Relaxed surfaces of NbV2Ga (P42/mmc)

Miller indices refer to the conventional cell with roughly a = 4.9 Å, c = 5.0 Å. A slab's termination, or an adsorbate's site, needn't be the most stable one. Unless it was free, the lattice is the bulk crystal's, which may come from another functional.

A (001) slab (6 Ga, 6 Nb and 12 V atoms), relaxed in r2SCAN with the first 8 atoms held:
24
Lattice="4.9655 0 0 0.0424 4.9653 0 0 0 28.4866" pbc="T T F"
Ga 2.483 0 12.374
V 3.74 2.432 12.374
V 1.268 2.534 12.374
Nb 0 0 13.62
V 2.544 1.246 14.866
Ga 0.021 2.483 14.866
V 2.463 3.719 14.866
Nb 0 0 16.112
Ga 2.56 0.053 7.389
V 1.318 2.527 7.651
V 3.708 2.536 7.731
Nb 0.081 0.048 8.456
V 2.569 1.252 9.933
V 2.472 3.737 9.887
Ga 0.052 2.49 9.978
Nb 4.944 0 11.125
V 3.742 2.434 17.334
V 1.269 2.525 17.329
Ga 2.524 4.963 17.326
Nb 5.004 4.959 18.685
V 2.53 1.198 19.779
V 2.478 3.759 19.774
Ga 0.023 2.48 19.854
Nb 0.013 0.002 21.073

A (001) slab (12 Ga, 12 Nb and 24 V atoms), relaxed in r2SCAN:
48
Lattice="6.9923 0 0 0 7.0522 0 0 0 29.7327" pbc="T T F"
Nb 6.975 7.038 7.482
Ga 5.235 1.76 8.626
Ga 1.752 5.295 8.625
V 2.56 0.853 8.835
V 0.88 2.637 8.835
V 6.113 4.411 8.839
V 4.427 6.204 8.837
Nb 3.494 3.528 9.644
Nb 0.001 0.004 9.87
V 4.374 0.846 11.156
Ga 1.761 1.78 11.204
V 6.062 2.691 11.169
V 0.927 4.362 11.166
Ga 5.229 5.274 11.202
V 2.614 6.21 11.155
Nb 3.496 3.526 12.339
Nb 6.988 7.05 12.413
V 2.592 0.848 13.628
Ga 5.237 1.765 13.623
V 0.895 2.692 13.626
V 6.098 4.365 13.627
Ga 1.755 5.293 13.621
V 4.399 6.209 13.625
Nb 3.493 3.531 14.843
Nb 0.003 0.005 14.89
V 4.391 0.839 16.106
Ga 1.741 1.767 16.112
V 6.089 2.683 16.107
V 0.904 4.374 16.104
Ga 5.251 5.291 16.11
V 2.601 6.218 16.106
Nb 3.5 3.524 17.32
Nb 0 0 17.394
Ga 5.259 1.748 18.531
Ga 1.735 5.307 18.528
V 2.569 0.836 18.566
V 0.883 2.683 18.578
V 6.114 4.372 18.576
V 4.427 6.217 18.564
Nb 3.495 3.53 19.862
Nb 0.002 0.002 20.089
V 4.376 0.885 20.894
V 6.062 2.678 20.896
V 0.936 4.379 20.898
V 2.616 6.163 20.898
Ga 1.744 1.769 21.107
Ga 5.253 5.286 21.107
Nb 3.513 3.512 22.25

A (102) slab (20 Ga, 20 Nb and 40 V atoms), relaxed in r2SCAN:
80
Lattice="9.931 0 0 -0.0848 11.1113 0 0 0 25.9166" pbc="T T F"
Ga 2.307 10.97 7.681
V 7.455 4.437 8.285
V 2.46 4.467 8.288
Nb 9.756 0.32 8.458
Nb 4.946 0.357 8.472
Ga -0.003 3.243 8.49
Ga 4.962 3.289 8.491
Nb -0.032 5.971 8.533
Nb 4.9 6.008 8.519
V 1.131 8.883 8.777
V 3.672 8.939 8.752
V 6.023 8.87 8.766
V 8.666 8.917 8.798
V 2.475 2.152 9.139
V 7.406 2.22 9.191
Ga 2.423 6.687 9.701
Ga 7.384 6.66 9.678
V 7.445 11.094 10.217
V 2.534 -0.001 10.283
V 3.71 4.499 10.646
Nb 0.023 1.607 10.68
Nb 4.956 1.621 10.664
V 1.229 4.405 10.722
V 8.686 4.483 10.658
Nb 4.916 7.215 10.708
Nb 9.87 7.212 10.713
V 6.208 4.411 10.768
Ga -0.047 10.024 10.863
Ga 4.896 10.029 10.859
V 7.36 8.897 11.34
V 2.385 8.88 11.36
Ga 2.486 2.254 11.847
Ga 7.453 2.217 11.857
V 7.443 6.672 12.449
V 2.478 6.664 12.462
V 3.718 0.076 12.925
Nb -0.002 2.839 12.886
Nb 4.962 2.832 12.888
V 8.686 0.041 12.955
Ga -0.021 5.572 12.959
Ga 4.944 5.572 12.96
Nb -0.042 8.306 13.033
Nb 4.926 8.313 13.032
V 1.202 11.104 12.964
V 6.17 11.069 12.994
V 2.445 4.472 13.47
V 7.411 4.48 13.457
Ga 2.435 8.928 14.062
Ga 7.402 8.891 14.072
V 2.528 2.248 14.579
V 7.503 2.265 14.559
Ga 0.004 1.121 15.056
Ga 4.993 1.116 15.06
Nb 0.019 3.933 15.206
Nb 4.972 3.93 15.212
V 3.68 6.734 15.151
V 8.66 6.74 15.196
Nb -0.066 9.538 15.239
V 6.178 6.646 15.274
V 1.201 6.662 15.261
Nb 4.932 9.524 15.255
V 7.438 0.034 15.636
V 2.443 0.051 15.702
Ga 2.504 4.484 16.242
Ga 7.465 4.458 16.218
V 2.482 8.925 16.728
V 7.414 8.992 16.781
V 1.222 2.228 17.122
V 8.757 2.262 17.142
V 6.216 2.206 17.167
V 3.865 2.274 17.154
Nb 4.988 5.138 17.4
Nb -0.011 5.174 17.386
Ga -0.04 7.902 17.429
Ga 4.926 7.856 17.428
Nb 4.943 10.788 17.447
Nb 0.132 10.825 17.461
V 2.433 6.708 17.634
V 7.427 6.678 17.632
Ga 7.581 0.175 18.238

A (112) slab (12 Ga, 12 Nb and 24 V atoms), relaxed in r2SCAN:
48
Lattice="6.9923 0 0 0 8.6358 0 0 0 26.0192" pbc="T T F"
V 2.878 0.942 7.763
V 0.619 5.26 7.763
Nb 0.12 1.927 7.926
Nb 3.376 6.245 7.926
Ga 5.103 4.161 8.03
Ga 5.385 8.479 8.03
V 2.524 3.647 8.658
V 0.972 7.965 8.658
V 4.366 2.121 9.528
V 6.122 6.439 9.528
Nb 0.006 3.55 9.885
Nb 3.49 7.868 9.885
Ga 1.749 1.458 10.089
Ga 1.747 5.776 10.089
V 6.134 0.711 10.488
V 4.355 5.029 10.488
V 2.642 3.616 11.486
V 0.854 7.934 11.486
Nb 3.541 0.712 12.001
Ga 5.25 2.868 11.994
Nb 6.948 5.03 12.001
Ga 5.238 7.186 11.994
V 0.895 2.14 12.561
V 2.601 6.458 12.561
V 6.097 0.731 13.461
V 4.391 5.049 13.461
Ga 1.742 0.003 14.027
Nb 3.452 2.16 14.021
Ga 1.754 4.321 14.027
Nb 0.044 6.478 14.021
V 6.138 3.573 14.536
V 4.351 7.89 14.536
V 0.859 2.16 15.533
V 2.637 6.478 15.533
Ga 5.243 1.413 15.933
Ga 5.246 5.731 15.933
Nb 3.502 3.639 16.137
Nb 6.986 7.957 16.137
V 2.626 0.75 16.493
V 0.87 5.068 16.493
V 6.02 3.542 17.364
V 4.468 7.86 17.364
Ga 1.606 3.027 17.992
Ga 1.89 7.345 17.992
Nb 6.871 0.943 18.096
Nb 3.617 5.261 18.096
V 4.115 1.93 18.259
V 6.374 6.248 18.259

A (100) slab (6 Ga, 6 Nb and 12 V atoms, net moment 0.9 μB), relaxed in r2SCAN with the first 8 atoms held:
24
Lattice="4.9655 0 0 0 4.9842 0 0 0 28.4297" pbc="T T F"
V 2.587 2.492 12.355
V 3.782 0 13.541
V 1.31 0 13.643
Ga 0.064 2.492 13.592
V 2.506 2.492 14.828
Ga 2.568 0 16.074
Nb 0.085 1.246 16.074
Nb 0.085 3.738 16.074
V 2.568 2.492 7.475
Ga 0.038 2.492 8.529
V 1.323 0 8.72
V 3.73 0 8.696
V 2.489 2.492 9.785
Nb 0.039 1.247 11.094
Nb 0.039 3.737 11.094
Ga 2.521 0 11.15
V 2.603 2.492 17.313
V 3.818 0 18.52
Ga 0.106 2.492 18.511
V 1.334 0 18.602
V 2.578 2.492 19.825
Ga 2.627 0 20.945
Nb 0.13 1.281 20.901
Nb 0.13 3.703 20.901

A (211) slab (12 Ga, 12 Nb and 24 V atoms), relaxed in r2SCAN:
48
Lattice="7.0355 0 0 -0.0564 8.5867 0 0 0 25.968" pbc="T T F"
Nb 0.642 8.178 7.613
V 2.798 3.478 7.661
Ga 5.368 2.599 7.998
V 0.024 4.859 7.982
Ga 5.25 7.082 7.977
V 3.461 0.544 8.05
Nb 2.458 6.482 8.422
V 0.965 2.108 8.615
Nb 4.348 4.972 9.37
V 6.217 0.638 9.503
V 3.487 2.112 9.88
V 0.004 6.396 9.882
Ga 1.757 4.289 10.012
Ga 1.71 8.529 10.039
Nb 6.147 3.589 10.448
V 4.307 7.82 10.389
Nb 0.833 2.101 11.496
V 2.577 6.414 11.469
Ga 5.215 5.694 11.931
Ga 5.253 1.412 11.972
V 3.473 3.55 12.003
V 6.981 7.859 11.951
V 0.847 4.951 12.438
Nb 2.645 0.724 12.522
Nb 4.302 7.816 13.446
V 6.099 3.589 13.531
V 7.002 0.681 14.017
Ga 1.732 2.846 14.037
V 3.473 4.991 13.966
Ga 1.693 7.128 13.996
V 4.37 2.127 14.499
Nb 6.114 6.439 14.473
Nb 0.8 4.951 15.52
V 2.64 0.72 15.579
Ga 5.237 0.012 15.929
Ga 5.189 4.251 15.957
V 6.943 2.144 16.086
V 3.459 6.428 16.088
V 0.729 7.902 16.465
Nb 2.599 3.568 16.599
V 5.981 6.433 17.354
Nb 4.49 2.059 17.547
V 3.485 7.996 17.917
Ga 1.697 1.458 17.99
V 6.922 3.682 17.986
Ga 1.579 5.942 17.97
V 4.148 5.063 18.308
Nb 6.304 0.361 18.356

A (101) slab (12 Ga, 12 Nb and 24 V atoms), relaxed in r2SCAN:
48
Lattice="8.5869 0 0 2.8931 8.1367 0 0 0 25.3331" pbc="T T F"
Ga 8.737 6.338 7.598
Ga 4.242 6.313 7.65
Nb 8.766 0.569 8.304
Nb 6.26 4.658 8.274
V 9.355 3.793 8.388
V 6.507 7.658 8.399
V 3.707 4.181 9.25
V 5.06 2.075 9.292
V 2.198 6.159 9.328
V 6.463 0.013 9.429
Nb 2.13 1.463 9.852
Nb 7.865 5.536 10.005
V 7.992 2.471 10.05
V 5.094 6.63 10.128
Ga 5.788 4.085 10.947
Ga 0.076 0.022 10.984
Ga 1.47 4.052 10.954
Ga 7.175 8.119 10.988
Nb 3.6 2.529 11.72
V 6.467 1.537 11.752
V 3.589 5.646 11.807
Nb 9.356 6.619 11.799
V 0.777 2.056 12.645
V 7.904 4.026 12.683
V 6.515 6.114 12.652
V 5.056 8.083 12.69
Nb 5.063 3.52 13.535
V 2.243 4.493 13.528
V 5.06 0.465 13.582
Nb 10.819 7.61 13.615
Ga 7.245 2.021 14.347
Ga 2.864 1.98 14.351
Ga 4.361 6.087 14.381
Ga 8.631 6.054 14.387
V 9.325 3.51 15.207
Nb 6.554 4.603 15.329
V 6.427 7.667 15.284
Nb 0.81 0.54 15.483
V 5.063 1.988 15.906
V 3.634 3.98 16.007
V 9.361 8.064 16.042
V 2.125 5.958 16.085
V 7.912 2.481 16.936
V 5.063 6.346 16.947
Nb 2.761 1.433 17.032
Nb 8.159 5.481 17.06
Ga 1.59 3.827 17.685
Ga 5.682 3.801 17.737

A (201) slab (20 Ga, 20 Nb and 40 V atoms), relaxed in r2SCAN:
80
Lattice="4.9655 0 0 -0.0848 22.2733 0 0 0 25.8912" pbc="T T F"
Ga 0.025 1.486 7.586
Nb 4.927 7.684 8.117
Nb 4.868 18.875 8.124
Ga 2.451 8.994 8.413
V 2.503 0.85 8.515
Ga 2.389 20.17 8.493
V 2.472 11.914 8.594
V 2.533 6.253 8.67
V 2.482 17.417 8.698
V 1.365 3.423 8.778
V 3.667 3.44 8.76
V 1.317 14.632 8.803
V 3.703 14.605 8.776
Nb -0.027 10.055 8.986
Nb -0.081 21.254 8.981
Ga 0.058 5.589 9.694
Ga 0.013 16.764 9.682
Nb -0.002 12.284 10.11
Nb 0.03 1.136 10.232
V 3.753 7.847 10.576
V 2.53 10.629 10.643
V 3.704 18.982 10.584
V 2.528 5.05 10.73
V 1.267 7.848 10.725
V 2.484 16.186 10.705
V 1.225 18.985 10.749
V 2.472 21.771 10.691
Ga 2.485 13.389 10.833
Ga 2.511 2.26 10.855
Nb 0.026 3.39 11.343
Nb 0.004 14.506 11.307
Ga 0.012 10.069 11.754
Ga -0.042 21.178 11.797
Nb -0.006 16.737 12.449
Nb 0.049 5.588 12.473
V 2.476 9.489 12.843
V 3.78 1.156 12.92
Ga 2.525 6.709 12.946
V 3.747 12.312 12.891
Ga 2.483 17.846 12.947
V 2.428 20.64 12.884
V 1.304 1.106 13.002
V 1.27 12.262 12.973
V 2.538 15.051 13.009
V 2.574 3.929 13.05
Nb 0.036 7.831 13.42
Nb 0.007 18.954 13.444
Ga 0.073 3.349 14.139
Ga 0.042 14.513 14.097
Nb 0.059 10.027 14.55
Nb -0.002 21.184 14.587
Ga 2.539 11.158 15.039
Ga 2.567 0.029 15.061
V 3.742 16.708 15.145
V 2.521 2.789 15.25
V 3.784 5.57 15.168
V 2.522 8.367 15.164
V 2.494 13.92 15.202
V 2.484 19.504 15.188
V 1.297 5.571 15.317
V 1.262 16.708 15.309
Nb 0.055 12.282 15.662
Nb 0.087 1.134 15.783
Ga 0.027 7.829 16.199
Ga -0.012 18.926 16.212
Nb 0.111 3.364 16.907
Nb 0.082 14.437 16.912
V 1.383 9.978 17.133
V 3.685 9.994 17.115
V 1.268 21.082 17.118
V 3.655 21.062 17.089
V 2.517 7.166 17.223
V 2.485 18.275 17.198
V 2.579 1.505 17.3
V 2.546 12.568 17.378
Ga 2.577 15.521 17.401
Ga 2.598 4.425 17.48
Nb 0.123 5.733 17.776
Nb 0.099 16.815 17.769
Ga 0.058 11.931 18.308

A (111) slab (16 Ga, 16 Nb and 32 V atoms), relaxed in r2SCAN:
64
Lattice="7.0355 0 0 0.0863 12.1357 0 0 0 26.2943" pbc="T T F"
Ga 0.109 1.901 7.704
Nb 4.173 2.478 8.209
V 1.881 4.21 8.321
Nb 0.626 8.596 8.261
V 4.516 5.532 8.407
V 5.537 10.408 8.361
V 1.098 11.547 8.384
Ga 3.514 0.039 8.979
Ga 0.052 6.104 8.956
Nb 6.11 3.529 9.505
Nb 2.666 9.505 9.482
V 6.18 0.461 9.643
V 1.851 2.079 9.633
V 5.419 8.181 9.64
V 2.689 6.528 9.683
Ga 3.56 4.033 10.377
Ga 0.138 10.118 10.41
V 4.416 1.551 10.996
Nb 0.901 4.525 10.99
V 5.277 6.058 10.951
V 0.958 7.615 10.992
Nb 4.469 10.572 10.97
V 1.847 12.133 10.974
Ga 7.045 2.04 11.713
Ga 3.564 8.102 11.736
V 2.669 2.539 12.407
Nb 2.647 5.614 12.444
V 6.2 8.608 12.408
Nb 6.23 11.69 12.435
V 5.271 4.041 12.473
V 1.833 10.117 12.463
Ga 3.616 12.131 13.148
Ga 7.061 6.071 13.151
V 5.32 2.025 13.825
V 1.809 8.085 13.836
Nb 0.908 0.452 13.855
V 0.886 3.527 13.893
Nb 4.446 6.512 13.863
V 4.476 9.594 13.89
Ga 3.546 4.026 14.586
Ga 0.077 10.1 14.562
V 5.314 0.009 15.347
Nb 2.654 1.542 15.309
V 6.175 4.516 15.303
V 1.793 6.069 15.326
Nb 6.207 7.63 15.328
V 2.683 10.587 15.307
Ga 7.03 2.033 15.922
Ga 3.503 8.084 15.889
V 0.951 11.674 16.615
V 1.704 3.987 16.667
V 4.409 5.606 16.656
V 5.259 10.021 16.659
Nb 4.48 2.537 16.794
Nb 0.974 8.697 16.817
Ga 7.076 6.027 17.321
Ga 3.59 12.098 17.343
V 6.075 0.533 17.892
V 2.544 6.656 17.915
V 5.14 7.795 17.938
V 1.675 1.855 17.978
Nb 3.016 9.606 18.038
Nb 6.417 3.589 18.089
Ga 3.446 4.167 18.595

A (212) slab (14 Ga, 14 Nb and 28 V atoms, net moment 1.5 μB), relaxed in r2SCAN with the first 20 atoms held:
56
Lattice="7.0355 0 0 -3.4447 10.5154 0 0 0 25.9768" pbc="T T F"
V 5.266 1.729 11.184
Nb 2.675 3.181 11.563
Ga 3.572 5.81 11.563
Nb -2.565 8.439 11.563
V 1.879 9.89 11.943
V 0.897 0.794 12.414
Ga 0.04 3.47 12.394
V -0.818 6.146 12.373
V 1.792 7.565 12.845
Ga 3.543 1.13 13.224
Nb 4.44 3.759 13.224
Nb -0.8 9.017 13.224
V 1.849 5.211 13.604
V 6.188 1.467 14.034
V 4.458 6.63 14.075
Ga 3.601 9.306 14.055
V 1.762 2.886 14.506
Nb -0.83 4.338 14.885
Ga 0.068 6.966 14.885
Nb 0.966 9.595 14.885
Ga 3.605 6.862 7.572
V 2.987 9.498 7.648
V 4.73 4.424 7.799
V 1.762 0.599 8.103
Nb 6.069 1.841 8.228
Nb 0.661 7.365 8.204
Ga 0.169 4.673 8.364
V -1.717 8.768 8.837
Ga 3.595 2.322 9.107
V 2.733 4.947 9.142
V 1.007 10.163 9.132
V -1.667 6.383 9.565
Nb 2.612 7.871 9.847
Nb 0.86 2.579 9.884
Ga 3.577 10.507 10.006
V 5.336 4.049 10.307
V 2.641 0.286 10.688
V 0.952 5.533 10.757
Ga 0.065 8.156 10.752
V 1.749 0.55 15.238
Ga 3.513 4.625 15.632
V 4.429 1.995 15.718
V 2.644 7.223 15.74
V -1.704 8.769 16.115
Ga 0.075 2.282 16.526
Nb 0.989 5.005 16.629
Nb 2.753 10.179 16.609
V -1.785 6.317 16.796
Ga 0.001 10.502 17.246
V 2.69 2.665 17.271
V 0.896 7.835 17.321
V 5.272 4.029 17.566
Nb 1.005 0.209 18.126
Nb 3.059 5.514 18.119
Ga 3.637 8.122 18.092
V 5.194 1.58 18.245
